Relaxed structures from a DFT study of the aqueous oxidation of the Si-Si bond of SiH-Si across the dimer of a nine-atom cage cut from Si(100) and capped with H (a cluster model of silicon) by peracetic acid; 3 further explicit waters, one-step oxidation

They can include metastable forms and fragments. Learned potentials proposed many of the starting structures.

The reactants' complex (2 C, 24 H, 6 O and 9 Si atoms, singlet), relaxed in B3LYP-D4 in a continuum of water:
41
pbc="F F F"
Si 4.505 -0.352 -0.851
Si 2.934 0.597 -2.326
Si 1.626 2.176 -1.18
Si 0.556 0.801 0.398
Si 2.172 0.448 2.071
Si 3.481 -1.23 1.079
Si 1.785 -2.732 0.459
Si 0.312 -1.299 -0.684
Si 1.276 -0.994 -2.808
O -4.182 1.14 1.373
O -3.161 0.754 2.296
C -2.748 -0.52 2.129
C -1.742 -0.892 3.175
O -3.162 -1.253 1.254
O -2.454 1.444 -2.308
O -2.949 2.911 -0.097
O -3.817 -0.751 -1.436
H 5.497 0.685 -0.45
H 5.248 -1.434 -1.555
H 3.62 1.141 -3.532
H 2.419 3.257 -0.534
H 0.654 2.803 -2.119
H -0.717 1.362 0.918
H 1.569 -0.051 3.337
H 2.934 1.69 2.373
H 4.506 -1.816 1.987
H 1.155 -3.313 1.678
H 2.261 -3.849 -0.4
H -1.086 -1.797 -0.738
H 0.295 -0.424 -3.774
H 1.808 -2.263 -3.373
H -3.693 1.836 0.813
H -0.923 -1.445 2.695
H -2.235 -1.565 3.895
H -1.355 -0.014 3.706
H -2.877 0.591 -2.035
H -1.538 1.222 -2.531
H -2.674 2.418 -0.915
H -2.12 3.171 0.335
H -3.54 -1.584 -1.847
H -3.637 -0.875 -0.479

The products' complex (2 C, 24 H, 6 O and 9 Si atoms, singlet), relaxed in B3LYP-D4 in a continuum of water:
41
pbc="F F F"
Si 4.273 -0.59 -0.857
Si 3.416 1.242 -2.058
Si 2.519 2.813 -0.559
Si 0.788 1.678 0.564
Si 1.803 0.077 1.959
Si 2.629 -1.573 0.507
Si 0.831 -2.234 -0.852
Si -0.005 -0.241 -1.784
Si 1.582 0.531 -3.342
O -0.171 0.916 -0.582
O -2.803 0.892 2.336
C -2.224 -0.27 2.564
C -2.031 -0.574 4.022
O -1.866 -1.026 1.662
O -4.453 0.029 -1.632
O -2.87 1.663 -0.13
O -3.322 -2.13 -0.42
H 5.41 -0.135 -0.009
H 4.795 -1.604 -1.816
H 4.489 1.837 -2.905
H 3.532 3.279 0.426
H 2.001 3.994 -1.304
H -0.117 2.594 1.303
H 0.867 -0.5 2.958
H 2.921 0.738 2.688
H 3.215 -2.725 1.25
H -0.194 -2.97 -0.066
H 1.3 -3.114 -1.958
H -1.355 -0.403 -2.379
H 1.047 1.665 -4.145
H 1.952 -0.574 -4.268
H -1.957 1.464 -0.418
H -1.609 -1.577 4.153
H -2.995 -0.493 4.548
H -1.353 0.176 4.458
H -4.059 -0.811 -1.284
H -4.211 0.055 -2.57
H -3.453 1.113 -0.713
H -2.859 1.12 1.338
H -2.693 -2.63 -0.962
H -2.773 -1.702 0.275

A reactant or product on its own (14 H, 1 O and 9 Si atoms, singlet), relaxed in B3LYP-D4 in a continuum of water:
24
pbc="F F F"
O -0.692 1.604 1.402
Si -0.522 2.226 -0.135
Si 1.705 1.9 -0.829
Si 2.191 -0.34 -0.309
Si 1.72 -0.555 1.983
Si -0.509 0.167 2.226
Si -1.899 -1.449 1.225
Si -1.507 -1.252 -1.084
Si -1.913 1.006 -1.592
Si 0.75 -1.745 -1.525
H -0.892 3.663 -0.059
H 2.64 2.806 -0.106
H 1.827 2.163 -2.289
H 3.608 -0.685 -0.616
H 2.657 0.287 2.779
H 1.849 -1.966 2.439
H -0.872 0.435 3.641
H -1.545 -2.805 1.726
H -3.336 -1.195 1.524
H -2.385 -2.163 -1.873
H -1.567 1.319 -3.006
H -3.35 1.33 -1.374
H 1.016 -1.586 -2.982
H 1.024 -3.165 -1.166
